Relaxed structures from a DFT study of these cases:
- an O vacancy with added 2 H near the interface of amorphous Al2O3 on bixbyite In2O3(001)
- an O vacancy near the interface of amorphous Al2O3 on bixbyite In2O3(001)

They can include metastable forms and reference structures, such as a clean host or a free molecule. Learned potentials proposed many of the starting structures, and made any amorphous part.

A periodic cell (Al44H2In48O137), relaxed in r2SCAN:
231
Lattice="10.1571 0 0 0 10.1571 0 0 0 26.5713" pbc="T T T"
O 6.49 4.04 0.123
O 1.96 4.517 0.261
O 3.88 9.477 0.346
In 2.677 7.774 0.948
In 7.875 2.701 1.114
In 0.086 4.966 1.078
In 7.601 7.762 1.139
In 0.211 9.837 1.061
In 5.29 0.58 1.246
In 2.704 2.794 1.235
In 5.346 5.442 1.258
O 9.314 1.248 2.083
O 1.201 6.444 2.132
O 6.309 9.103 2.128
O 4.2 4.039 2.224
O 4.006 6.798 2.332
O 1.72 9.175 2.403
O 3.661 1.344 2.54
O 8.738 4.142 2.474
O 6.793 6.347 2.52
O 9.074 8.666 2.462
O 6.503 1.748 2.619
O 1.366 3.644 2.674
In 7.825 0.127 3.318
In 2.656 5.252 3.312
In 0.48 7.767 3.644
In 9.974 2.68 3.677
In 5.519 7.767 3.667
In 4.915 2.683 3.76
In 2.662 0.159 3.985
In 7.791 5.232 4.055
O 4 8.73 4.747
O 1.348 1.708 4.819
O 6.441 3.687 4.817
O 9.104 6.816 4.791
O 6.79 9.195 4.846
O 8.741 1.276 4.856
O 3.656 4.144 4.899
O 1.727 6.362 4.872
O 6.316 6.443 5.23
O 1.248 9.114 5.198
O 4.094 1.339 5.269
O 9.204 4.037 5.251
In 0.152 0.499 6.211
In 2.684 2.709 6.219
In 7.772 2.702 6.22
In 5.219 4.903 6.236
In 0.155 5.591 6.215
In 2.67 7.781 6.207
In 7.753 7.782 6.206
In 5.226 9.971 6.201
O 6.333 1.369 7.162
O 1.268 4.053 7.186
O 4.095 6.443 7.183
O 9.184 9.122 7.165
O 8.73 6.362 7.541
O 3.639 9.209 7.529
O 1.714 1.282 7.567
O 9.114 1.731 7.619
O 6.795 4.129 7.551
O 1.338 6.823 7.638
O 6.409 8.757 7.615
O 4.023 3.667 7.666
In 7.753 0.175 8.386
In 2.683 5.248 8.428
In 0.489 2.708 8.742
In 4.861 7.793 8.739
In 5.57 2.709 8.774
In 9.952 7.79 8.751
In 2.675 0.164 9.091
In 7.769 5.246 9.085
O 9.106 3.661 9.848
O 6.416 6.823 9.809
O 6.796 1.29 9.916
O 4.012 1.724 9.907
O 1.33 8.76 9.884
O 8.731 9.233 9.922
O 1.698 4.128 9.953
O 3.633 6.394 9.954
O 1.239 1.363 10.333
O 6.371 4.064 10.314
O 9.194 6.446 10.313
O 4.087 9.147 10.302
In 7.726 7.823 11.24
In 5.198 0.515 11.302
In 2.656 2.673 11.317
In 7.788 2.712 11.285
In 0.151 4.888 11.272
In 5.254 5.617 11.28
In 2.686 7.822 11.298
In 0.129 10.001 11.306
O 4.05 4.08 12.072
O 6.28 9.122 12.223
O 1.234 6.438 12.322
O 9.199 1.374 12.391
O 6.455 1.712 12.596
O 8.808 4.129 12.604
O 6.792 6.455 12.571
O 9.102 8.77 12.635
O 1.353 3.644 12.742
O 4.025 6.882 12.699
O 1.691 9.198 12.663
O 3.641 1.334 12.821
In 7.686 0.117 13.425
In 2.723 5.266 13.363
H 6.367 4.045 13.577
In 4.965 2.827 13.718
In 0.397 7.731 13.792
In 10.004 2.734 13.908
In 5.526 7.762 13.911
In 7.8 5.301 14.05
In 2.584 0.088 14.266
O 3.762 4.201 14.802
O 8.895 6.944 14.838
O 6.979 8.965 14.905
O 4.216 9.115 14.963
O 1.065 1.399 15.075
O 8.69 1.081 15.233
O 5.83 1.403 15.232
O 2.111 6.282 15.23
O 6.122 6.054 15.271
O 9.187 4.078 15.363
O 1.111 8.885 15.444
H 6.838 3.507 15.64
Al 7.323 1.943 15.919
Al 8.012 8.046 15.943
Al 10.154 0.148 16.093
Al 4.816 0.211 16.067
O 3.347 1.174 16.278
Al 3.016 4.91 16.257
O 1.534 3.863 16.384
Al 6.063 4.761 16.406
Al 1.904 2.089 16.71
Al 10.134 4.749 16.705
Al 1.642 7.284 16.658
O 9.141 9.039 16.926
O 4.623 4.087 17.132
O 0.074 6.484 17.183
O 7.062 7.585 17.355
O 0.634 1.064 17.53
O 7.505 4.887 17.483
O 2.827 6.095 17.627
O 5.609 9.917 17.564
O 7.381 2.011 17.662
O 1.455 8.479 18.025
O 9.769 3.932 18.336
Al 7.622 6.352 18.444
Al 9.865 8.146 18.375
O 2.437 2.789 18.452
Al 8.025 3.465 18.483
Al 4.159 3.183 18.566
Al 5.85 8.294 18.559
Al 6.512 0.795 18.763
O 4.139 7.985 18.949
Al 0.756 0.708 19.273
Al 2.602 8.71 19.342
O 5.001 1.795 19.386
Al 1.095 3.591 19.359
Al 3.34 6.2 19.385
O 6.215 6.59 19.412
O 8.924 6.971 19.483
O 6.815 9.38 19.61
O 9.736 9.543 19.614
O 4.287 4.553 19.662
O 2.456 0.262 19.76
O 6.923 3.882 19.759
O 7.706 1.416 20.112
O 0.296 2.191 20.172
O 1.883 4.883 20.257
O 2.116 7.324 20.305
Al 5.943 5.311 20.609
Al 8.237 9.822 20.683
Al 3.926 1.009 20.78
Al 6.486 2.558 20.959
O 4.294 6.259 21.218
Al 8.575 6.784 21.285
Al 3.695 4.244 21.429
O 3.096 2.481 21.505
Al 9.26 2.252 21.576
Al 1.666 6.168 21.647
O 7.316 5.671 21.743
O 5.521 1.223 21.754
O 5.447 3.945 21.81
O 7.898 8.368 21.817
O 3.74 9.494 21.774
O 9.188 0.523 22.034
O 10.059 6.112 22.016
O 7.763 2.941 22.138
Al 3.993 7.718 22.194
O 0.151 3.384 22.506
O 2.498 4.678 22.7
Al 1.831 2.855 22.817
O 1.505 0.973 22.947
O 2.405 7.354 22.867
Al 6.942 4.238 23.101
Al 2.943 10.148 23.209
Al 0.023 0.074 23.413
Al 9.962 4.946 23.413
Al 6.944 8.296 23.358
Al 5.734 1.188 23.497
O 5.22 7.744 23.493
O 0.115 8.566 23.956
O 6.907 10.024 23.988
O 4.113 0.918 24.134
O 6.166 2.734 24.176
O 8.437 4.672 24.181
O 6.128 5.399 24.174
O 7.952 7.374 24.445
Al 1.759 7.706 24.546
O 1.666 3.152 24.599
O 0.86 5.874 24.567
O 2.493 9.356 24.664
O 9.505 1.057 24.788
Al 4.835 6.367 24.894
Al 2.334 4.871 25.148
O 4.115 4.593 25.307
Al 7.491 5.794 25.275
Al 7.936 0.36 25.379
Al 9.453 7.771 25.398
O 3.14 6.818 25.451
Al 0.478 2.259 25.578
Al 5.274 3.28 25.584
Al 3.232 0.479 25.755
O 6.024 6.745 26.292
O 0.881 8.075 26.326
O 8.616 9.152 26.306
O 4.227 2.017 26.435
O 1.601 1.178 26.53
O 6.95 1.181 26.517
O 8.796 6.343 26.549
O 9.594 3.234 26.554

A periodic cell (Al44H2In48O137, charge +4), relaxed in r2SCAN:
231
Lattice="10.1571 0 0 0 10.1571 0 0 0 26.5713" pbc="T T T"
O 6.441 3.979 0.116
O 1.991 4.53 0.278
O 3.844 9.395 0.331
In 2.614 7.739 0.962
In 7.849 2.67 1.125
In 0.08 4.92 1.096
In 0.182 9.816 1.086
In 5.306 5.42 1.205
In 7.618 7.716 1.16
In 5.25 0.505 1.265
In 2.679 2.751 1.258
O 9.278 1.221 2.097
O 1.161 6.417 2.137
O 6.297 9.046 2.126
O 4.187 4.005 2.218
O 3.976 6.762 2.297
O 1.684 9.136 2.41
O 8.715 4.109 2.478
O 6.758 6.297 2.493
O 9.057 8.634 2.473
O 3.634 1.295 2.55
O 6.473 1.698 2.624
O 1.335 3.613 2.669
In 7.794 0.096 3.331
In 2.642 5.215 3.305
In 9.95 2.642 3.687
In 0.453 7.728 3.662
In 5.491 7.718 3.655
In 4.899 2.645 3.756
In 2.641 0.115 3.994
In 7.756 5.185 4.05
O 1.323 1.664 4.828
O 9.079 6.769 4.816
O 3.982 8.681 4.758
O 8.716 1.23 4.885
O 6.419 3.634 4.854
O 3.635 4.105 4.904
O 1.709 6.314 4.878
O 6.766 9.152 4.862
O 6.295 6.397 5.229
O 1.228 9.069 5.217
O 4.087 1.296 5.282
O 9.171 3.993 5.267
In 0.128 0.451 6.213
In 2.669 2.663 6.205
In 7.752 2.654 6.235
In 5.2 4.856 6.232
In 0.132 5.543 6.207
In 2.652 7.735 6.202
In 7.73 7.737 6.203
In 5.213 9.927 6.199
O 6.315 1.314 7.233
O 1.242 4.005 7.194
O 4.091 6.401 7.209
O 9.159 9.08 7.2
O 1.696 1.241 7.575
O 6.772 4.084 7.613
O 8.701 6.317 7.598
O 6.403 8.695 7.649
O 3.636 9.153 7.552
O 9.079 1.686 7.665
O 4.005 3.618 7.685
O 1.315 6.772 7.651
In 7.732 0.12 8.402
In 2.664 5.202 8.383
In 0.47 2.666 8.72
In 4.856 7.749 8.733
In 9.914 7.733 8.744
In 5.565 2.672 8.781
In 2.677 0.123 9.067
In 7.744 5.205 9.123
O 4.038 1.678 9.932
O 9.102 3.614 9.92
O 1.3 8.713 9.865
O 6.797 1.225 10.029
O 1.696 4.106 9.955
O 3.618 6.32 9.968
O 6.383 6.809 9.957
O 8.674 9.165 9.975
O 1.248 1.325 10.326
O 4.096 9.098 10.339
O 6.372 4.03 10.413
O 9.128 6.397 10.422
In 2.668 2.662 11.229
In 2.654 7.747 11.226
In 0.098 9.968 11.228
In 5.216 0.456 11.32
In 7.795 2.648 11.316
In 0.139 4.826 11.265
In 5.189 5.596 11.286
In 7.692 7.776 11.324
O 4.085 4.043 12.181
O 9.249 1.344 12.405
O 1.201 6.357 12.351
O 6.27 9.096 12.438
O 1.651 9.112 12.58
O 1.381 3.591 12.691
O 3.959 6.894 12.743
O 9.072 8.745 12.676
O 3.629 1.26 12.761
O 6.442 1.756 12.793
O 8.837 4.017 12.767
O 6.616 6.339 12.853
In 7.784 0.138 13.435
In 2.662 5.214 13.409
In 4.779 2.746 13.725
In 0.414 7.709 13.737
In 0.039 2.674 13.974
In 7.825 5.235 14.046
In 5.372 7.794 14.034
In 2.609 10.098 14.082
O 8.87 6.857 14.745
O 3.579 4.035 14.883
O 1.335 1.272 15.066
O 7.173 8.91 15.082
O 4.329 9.488 15.05
O 8.837 1.152 15.2
O 2.38 6.402 15.222
O 6.122 2.712 15.373
O 1.114 8.835 15.397
O 8.549 3.974 15.595
O 5.253 6.303 15.714
H 6.79 9.509 15.784
Al 7.776 2.379 15.922
O 0.911 3.657 15.89
Al 0.154 0.155 16.078
H 5.615 3.225 16.075
Al 3.66 5.353 16.094
Al 8.363 7.878 16.078
Al 4.463 0.145 16.625
Al 1.866 2.301 16.636
Al 9.893 4.732 16.659
Al 1.65 7.154 16.688
O 3.606 1.669 16.785
O 0.024 6.451 16.901
O 9.235 9.127 16.959
O 6.168 0.073 17.119
O 4.873 4.223 17.172
Al 5.923 5.689 17.237
O 7.171 7.558 17.366
O 0.752 1.101 17.496
O 7.611 2.219 17.639
O 2.941 6.11 17.635
O 7.575 5.19 17.709
O 4.199 9.008 17.868
O 1.471 8.379 18.052
O 2.265 3.18 18.248
Al 5.928 8.605 18.164
Al 4.085 3.024 18.316
O 9.738 4.095 18.361
Al 8.014 3.672 18.534
Al 9.928 8.496 18.488
Al 6.688 0.976 18.652
O 5.617 6.52 18.84
Al 7.591 6.568 18.904
Al 2.84 8.95 18.986
O 5.012 1.674 19.241
Al 0.851 0.947 19.281
Al 1.052 3.868 19.345
Al 3.346 5.994 19.429
O 6.844 9.424 19.431
O 9.11 7.298 19.481
O 2.525 0.409 19.637
O 9.802 9.827 19.645
O 6.744 3.785 19.676
O 4.154 4.295 19.678
O 7.738 1.448 20.089
O 3.239 7.683 20.059
O 0.373 2.409 20.188
O 1.742 5.302 20.18
Al 5.808 5.184 20.433
O 7.347 6.061 20.642
Al 8.238 9.931 20.69
Al 4.019 1.006 20.764
Al 6.572 2.551 20.981
O 4.361 5.994 21.253
Al 8.709 6.973 21.253
Al 3.853 4.124 21.548
Al 9.363 2.314 21.615
O 3.187 2.417 21.577
O 5.627 1.221 21.74
O 3.773 9.594 21.73
O 5.601 3.912 21.843
Al 3.919 7.709 21.843
O 7.903 8.464 21.794
Al 1.586 5.913 21.916
O 9.175 0.601 22.047
O 9.935 5.998 22.045
O 7.871 3.088 22.076
O 0.216 3.374 22.601
O 2.325 7.35 22.625
O 2.534 4.558 22.651
O 1.487 0.942 22.933
Al 1.886 2.77 22.892
Al 2.945 10.127 23.168
Al 6.885 3.972 23.306
O 5.164 7.737 23.252
Al 6.869 8.304 23.319
Al 0.002 0.064 23.419
Al 5.687 1.085 23.5
Al 9.858 4.85 23.499
O 0.1 8.532 23.893
O 6.157 5.429 23.964
O 6.876 9.986 24.006
O 4.07 0.914 24.13
O 6.156 2.614 24.223
O 8.357 4.569 24.262
O 7.945 7.353 24.338
O 0.9 5.784 24.419
Al 1.753 7.665 24.459
O 2.503 9.287 24.595
O 1.716 3.087 24.654
Al 4.812 6.305 24.728
O 9.479 1.036 24.789
O 4.16 4.498 25.205
Al 2.376 4.84 25.169
Al 7.429 5.83 25.234
O 3.119 6.699 25.244
Al 7.91 0.335 25.399
Al 9.429 7.771 25.367
Al 0.476 2.21 25.601
Al 5.227 3.152 25.653
Al 3.187 0.401 25.752
O 5.976 6.67 26.165
O 0.894 7.989 26.244
O 8.61 9.123 26.299
O 1.565 1.093 26.535
O 6.904 1.153 26.521
O 4.171 1.929 26.46
O 8.762 6.339 26.488
O 9.597 3.205 26.561

A periodic cell (Al44H2In48O137, charge +3, net moment 1 μB), relaxed in r2SCAN:
231
Lattice="10.1571 0 0 0 10.1571 0 0 0 26.5713" pbc="T T T"
O 6.456 3.993 0.094
O 1.981 4.483 0.294
O 3.864 9.422 0.343
In 2.66 7.737 0.957
In 7.864 2.675 1.114
In 0.084 4.933 1.091
In 0.207 9.806 1.07
In 5.341 5.417 1.243
In 7.622 7.722 1.157
In 5.272 0.523 1.261
In 2.685 2.74 1.269
O 9.305 1.224 2.08
O 1.193 6.416 2.134
O 6.313 9.06 2.125
O 4.203 4.004 2.215
O 4.006 6.766 2.325
O 1.716 9.145 2.412
O 8.729 4.112 2.474
O 6.788 6.309 2.508
O 9.077 8.639 2.468
O 3.661 1.304 2.553
O 6.497 1.713 2.618
O 1.358 3.618 2.688
In 7.825 0.105 3.316
In 2.66 5.225 3.306
In 9.968 2.65 3.68
In 0.485 7.743 3.65
In 5.514 7.737 3.661
In 4.925 2.66 3.756
In 2.661 0.13 3.994
In 7.792 5.205 4.052
O 1.35 1.685 4.829
O 6.446 3.661 4.833
O 9.11 6.79 4.801
O 4.009 8.708 4.76
O 6.794 9.176 4.848
O 8.742 1.248 4.871
O 3.664 4.128 4.9
O 1.739 6.339 4.878
O 6.325 6.425 5.229
O 1.253 9.089 5.216
O 4.105 1.323 5.278
O 9.209 4.014 5.26
In 0.16 0.48 6.211
In 2.693 2.695 6.203
In 7.784 2.681 6.22
In 5.225 4.888 6.223
In 0.167 5.568 6.204
In 2.679 7.764 6.205
In 7.764 7.768 6.189
In 5.242 9.959 6.187
O 6.343 1.352 7.194
O 1.278 4.04 7.201
O 4.116 6.433 7.204
O 9.191 9.109 7.183
O 3.66 9.197 7.548
O 1.729 1.276 7.577
O 9.12 1.717 7.648
O 6.805 4.118 7.571
O 8.743 6.354 7.561
O 6.431 8.741 7.619
O 4.031 3.657 7.675
O 1.35 6.803 7.652
In 7.763 0.155 8.379
In 2.697 5.238 8.403
In 0.515 2.695 8.727
In 4.883 7.801 8.719
In 9.955 7.771 8.733
In 5.593 2.709 8.756
In 2.715 0.178 9.077
In 7.778 5.247 9.077
O 4.053 1.744 9.931
O 9.143 3.665 9.867
O 6.427 6.851 9.865
O 1.341 8.764 9.855
O 8.716 9.207 9.95
O 6.821 1.272 9.96
O 1.734 4.138 9.979
O 3.648 6.39 9.967
O 6.401 4.077 10.345
O 4.135 9.163 10.338
O 1.283 1.37 10.351
O 9.178 6.437 10.365
In 7.834 2.696 11.241
In 5.241 5.646 11.235
In 2.692 7.825 11.237
In 0.135 9.986 11.231
In 5.239 0.552 11.309
In 2.702 2.706 11.291
In 0.161 4.874 11.261
In 7.734 7.799 11.278
O 4.125 4.115 12.14
O 1.255 6.418 12.282
O 9.254 1.354 12.364
O 6.317 9.187 12.367
O 1.669 9.167 12.613
O 6.505 1.814 12.662
O 8.851 4.064 12.683
O 6.665 6.462 12.681
O 9.097 8.762 12.654
O 3.689 1.387 12.829
O 1.405 3.642 12.773
O 3.979 6.989 12.768
In 7.787 0.141 13.429
In 2.722 5.308 13.363
In 5 2.884 13.727
In 0.384 7.669 13.72
In 10.109 2.639 13.869
In 5.471 7.904 13.917
In 7.627 5.128 13.995
In 2.615 0.033 14.108
O 8.842 6.702 14.64
O 3.833 4.298 14.803
O 4.399 9.569 14.959
O 1.266 1.342 15.112
H 4.969 5.47 15.081
O 7.194 8.745 15.063
O 8.835 0.927 15.164
O 2.158 6.285 15.245
O 6.085 1.841 15.333
O 1.103 8.803 15.387
O 5.576 6.139 15.521
O 8.87 3.586 15.553
H 6.824 9.274 15.805
Al 7.752 2.136 15.895
Al 0.089 0.061 16.076
Al 4.917 0.685 16.108
Al 8.42 7.626 16.107
O 1.393 3.862 16.265
Al 2.943 4.896 16.283
O 3.604 1.672 16.735
Al 9.935 4.635 16.684
Al 1.521 7.208 16.666
Al 1.865 2.134 16.761
O 10.006 6.424 16.851
O 9.189 9.014 16.931
O 4.514 4.198 17.206
Al 5.782 5.428 17.185
O 5.973 10.046 17.254
O 7.155 7.47 17.378
O 0.654 1.01 17.514
O 7.518 4.974 17.523
O 7.552 2.035 17.622
O 2.662 6.049 17.681
O 1.387 8.402 18.027
Al 5.874 8.491 18.249
O 9.678 3.96 18.349
Al 4.024 2.938 18.402
O 2.221 2.84 18.476
Al 7.941 3.515 18.477
Al 9.841 8.448 18.494
O 4.209 8.471 18.611
Al 6.614 0.841 18.702
O 5.682 6.234 18.773
Al 7.571 6.377 18.794
Al 2.656 8.725 19.24
Al 0.805 0.84 19.311
O 4.952 1.613 19.297
Al 0.946 3.663 19.39
Al 3.101 5.924 19.442
O 9.066 7.177 19.418
O 6.89 9.336 19.461
O 6.641 3.706 19.596
O 4.054 4.277 19.729
O 9.741 9.738 19.686
O 2.428 0.262 19.755
O 7.66 1.397 20.116
O 0.239 2.261 20.224
O 1.623 5.043 20.163
Al 5.727 5.189 20.34
O 2.298 7.369 20.313
O 7.354 5.926 20.596
Al 8.189 9.872 20.711
Al 3.952 0.9 20.753
Al 6.478 2.528 20.951
O 4.357 6.238 21.048
Al 8.672 6.907 21.18
Al 3.768 4.02 21.524
O 3.129 2.337 21.596
Al 9.27 2.263 21.651
Al 1.63 6.15 21.664
O 5.549 1.2 21.755
O 5.522 3.972 21.816
O 7.87 8.379 21.807
O 3.744 9.473 21.759
O 7.777 3.062 22.049
O 9.993 6.1 22.027
O 9.097 0.551 22.097
Al 3.964 7.668 22.069
O 0.147 3.365 22.579
O 2.48 4.616 22.558
O 2.408 7.294 22.844
O 1.45 0.925 22.95
Al 1.817 2.789 22.856
Al 2.907 10.107 23.188
Al 6.87 3.997 23.277
Al 10.134 0.042 23.44
Al 9.928 4.92 23.443
O 5.191 7.698 23.4
Al 6.902 8.277 23.361
Al 5.679 1.083 23.506
O 0.101 8.524 23.936
O 6.144 5.405 24.03
O 6.872 9.977 24.013
O 4.063 0.887 24.128
O 6.134 2.629 24.204
O 8.387 4.615 24.17
O 7.95 7.338 24.392
O 0.871 5.812 24.54
Al 1.757 7.656 24.541
O 1.691 3.115 24.62
O 2.485 9.298 24.645
O 9.475 1.033 24.81
Al 4.815 6.306 24.82
O 4.127 4.519 25.203
Al 2.343 4.843 25.197
Al 7.455 5.792 25.25
Al 7.91 0.325 25.406
O 3.129 6.735 25.424
Al 9.438 7.748 25.392
Al 0.473 2.228 25.591
Al 5.22 3.184 25.633
Al 3.197 0.418 25.759
O 6.003 6.669 26.218
O 0.876 8.025 26.306
O 8.599 9.112 26.306
O 4.184 1.95 26.45
O 1.577 1.126 26.534
O 6.912 1.162 26.518
O 9.586 3.223 26.545
O 8.776 6.315 26.517

A periodic cell (Al44H2In48O137, charge +3, net moment 1 μB), relaxed in r2SCAN:
231
Lattice="10.1571 0 0 0 10.1571 0 0 0 26.5713" pbc="T T T"
O 6.472 4.006 0.108
O 1.986 4.551 0.266
O 3.842 9.395 0.338
In 2.597 7.752 0.989
In 7.856 2.679 1.128
In 0.083 4.927 1.111
In 0.172 9.845 1.111
In 5.298 5.432 1.204
In 7.62 7.721 1.174
In 5.246 0.514 1.273
In 2.681 2.773 1.263
O 9.267 1.242 2.102
O 1.153 6.433 2.148
O 6.292 9.054 2.12
O 4.185 4.015 2.215
O 3.966 6.769 2.297
O 1.672 9.152 2.413
O 8.707 4.123 2.477
O 6.747 6.307 2.49
O 9.05 8.654 2.477
O 3.622 1.303 2.551
O 6.463 1.712 2.614
O 1.324 3.628 2.662
In 7.777 0.109 3.344
In 2.632 5.229 3.323
In 9.936 2.663 3.704
In 0.434 7.737 3.68
In 5.474 7.731 3.664
In 4.88 2.651 3.766
In 2.622 0.132 4.01
In 7.734 5.194 4.058
O 1.302 1.678 4.829
O 6.396 3.645 4.843
O 9.05 6.782 4.805
O 3.954 8.689 4.753
O 8.695 1.246 4.883
O 3.611 4.109 4.901
O 1.683 6.325 4.883
O 6.738 9.165 4.855
O 6.264 6.406 5.222
O 1.203 9.085 5.217
O 4.059 1.309 5.284
O 9.148 4.004 5.265
In 0.098 0.463 6.231
In 2.634 2.676 6.224
In 7.718 2.663 6.244
In 5.166 4.869 6.243
In 0.102 5.555 6.221
In 2.623 7.746 6.218
In 7.701 7.748 6.21
In 5.181 9.937 6.211
O 6.278 1.325 7.23
O 1.206 4.017 7.205
O 4.049 6.407 7.211
O 9.126 9.09 7.199
O 1.656 1.256 7.58
O 6.729 4.087 7.588
O 8.668 6.322 7.57
O 6.364 8.71 7.635
O 3.597 9.172 7.551
O 9.042 1.694 7.663
O 3.96 3.633 7.685
O 1.282 6.787 7.654
In 7.691 0.131 8.422
In 2.62 5.212 8.423
In 0.42 2.684 8.742
In 4.818 7.76 8.738
In 5.503 2.67 8.787
In 9.88 7.741 8.752
In 2.632 0.138 9.082
In 7.7 5.208 9.099
O 9.034 3.62 9.915
O 6.353 6.803 9.896
O 1.266 8.729 9.874
O 6.73 1.229 10.032
O 3.965 1.69 9.952
O 1.622 4.12 9.985
O 3.583 6.342 9.981
O 8.633 9.165 9.975
O 1.184 1.334 10.335
O 4.051 9.105 10.341
O 6.291 4.029 10.36
O 9.105 6.402 10.369
In 2.615 7.77 11.25
In 0.057 9.964 11.239
In 5.148 0.463 11.337
In 2.578 2.669 11.271
In 7.696 2.688 11.317
In 0.034 4.837 11.306
In 5.176 5.606 11.277
In 7.663 7.729 11.315
O 4.019 4.058 12.133
O 1.164 6.385 12.312
O 9.161 1.349 12.38
O 6.22 9.084 12.418
O 1.61 9.138 12.633
O 6.663 6.337 12.744
O 9.041 8.729 12.666
O 3.573 1.304 12.811
O 6.375 1.734 12.809
O 1.259 3.608 12.755
O 8.619 4.084 12.75
O 3.91 6.896 12.78
In 7.73 0.091 13.377
In 2.62 5.242 13.362
In 4.791 2.821 13.691
In 0.366 7.686 13.749
In 9.927 2.694 13.909
In 5.426 7.706 13.987
In 2.554 0.007 14.133
In 7.675 5.23 14.271
O 3.618 4.134 14.804
O 8.874 6.887 14.813
O 1.205 1.385 15.142
O 7.073 8.856 15.113
O 4.247 9.4 15.097
O 8.701 0.997 15.201
O 2.003 6.255 15.274
O 6.26 2.921 15.371
O 1.062 8.844 15.446
O 9.067 3.937 15.463
O 5.973 6.119 15.47
H 6.652 9.478 15.751
H 5.618 3.306 16.035
Al 0.062 0.171 16.073
Al 7.37 1.728 16.113
Al 8.262 7.897 16.102
Al 2.988 4.926 16.26
O 1.484 3.883 16.419
Al 4.51 0.09 16.62
Al 10.087 4.707 16.658
Al 1.513 7.239 16.695
O 6.221 0.504 16.845
Al 1.872 2.159 16.768
O 3.568 1.568 16.852
O 9.195 9.133 17.002
Al 5.869 5.509 17.123
O 9.984 6.446 17.127
O 4.634 4.16 17.158
O 0.682 1.063 17.549
O 7.533 4.973 17.543
O 7.323 7.437 17.544
O 7.824 2.049 17.747
O 2.745 6.101 17.652
O 4.449 9.014 17.939
O 1.534 8.483 18.026
Al 4.063 2.935 18.415
Al 8.049 3.575 18.49
O 9.728 4.259 18.477
Al 8.448 6.281 18.463
Al 5.95 8.103 18.505
Al 10.006 8.684 18.531
O 2.243 2.879 18.579
Al 6.679 0.888 18.703
O 5.31 6.385 18.67
Al 2.949 8.975 18.952
Al 0.945 1.05 19.333
O 5.026 1.607 19.269
Al 3.443 6.014 19.372
O 6.834 9.359 19.375
Al 1.065 3.883 19.463
O 9.443 7.354 19.517
O 6.76 3.681 19.622
O 2.577 0.381 19.678
O 4.184 4.264 19.69
O 9.855 9.937 19.723
O 3.318 7.705 20.031
O 7.683 1.351 20.172
O 1.815 5.306 20.233
O 7.511 6.045 20.171
O 0.302 2.446 20.252
Al 5.912 5.178 20.263
Al 8.284 9.912 20.739
Al 4.043 0.998 20.804
Al 6.602 2.534 21.004
Al 8.72 6.94 21.105
O 4.511 6.032 21.198
Al 3.929 4.169 21.538
O 3.231 2.439 21.599
Al 9.392 2.294 21.707
O 7.884 8.387 21.75
O 5.622 1.243 21.786
O 5.683 3.95 21.809
Al 3.959 7.7 21.834
O 3.817 9.583 21.76
Al 1.587 5.91 21.958
O 9.902 5.971 22.012
O 9.177 0.577 22.122
O 7.904 3.091 22.095
O 2.355 7.357 22.607
O 0.26 3.375 22.657
O 2.616 4.582 22.673
O 1.521 0.946 22.925
Al 1.951 2.788 22.912
Al 2.971 10.115 23.183
Al 6.888 3.979 23.306
O 5.185 7.738 23.271
Al 6.897 8.285 23.325
Al 0.055 0.052 23.457
Al 5.705 1.078 23.532
Al 9.839 4.864 23.485
O 0.11 8.514 23.898
O 6.167 5.436 23.968
O 6.91 9.978 24.004
O 4.093 0.889 24.162
O 6.155 2.625 24.226
O 8.358 4.566 24.275
O 0.929 5.774 24.354
O 7.957 7.347 24.363
Al 1.761 7.662 24.462
O 2.482 9.298 24.608
O 1.783 3.072 24.675
Al 4.829 6.322 24.73
O 9.518 1.036 24.809
O 4.19 4.511 25.247
Al 2.406 4.845 25.159
O 3.131 6.694 25.212
Al 7.431 5.819 25.261
Al 7.937 0.339 25.404
Al 9.438 7.766 25.382
Al 0.506 2.227 25.61
Al 5.249 3.158 25.672
Al 3.189 0.407 25.769
O 5.982 6.684 26.17
O 0.91 7.949 26.23
O 8.634 9.129 26.308
O 6.913 1.165 26.505
O 4.183 1.938 26.471
O 8.768 6.339 26.503
O 1.575 1.101 26.552
O 9.611 3.215 26.557
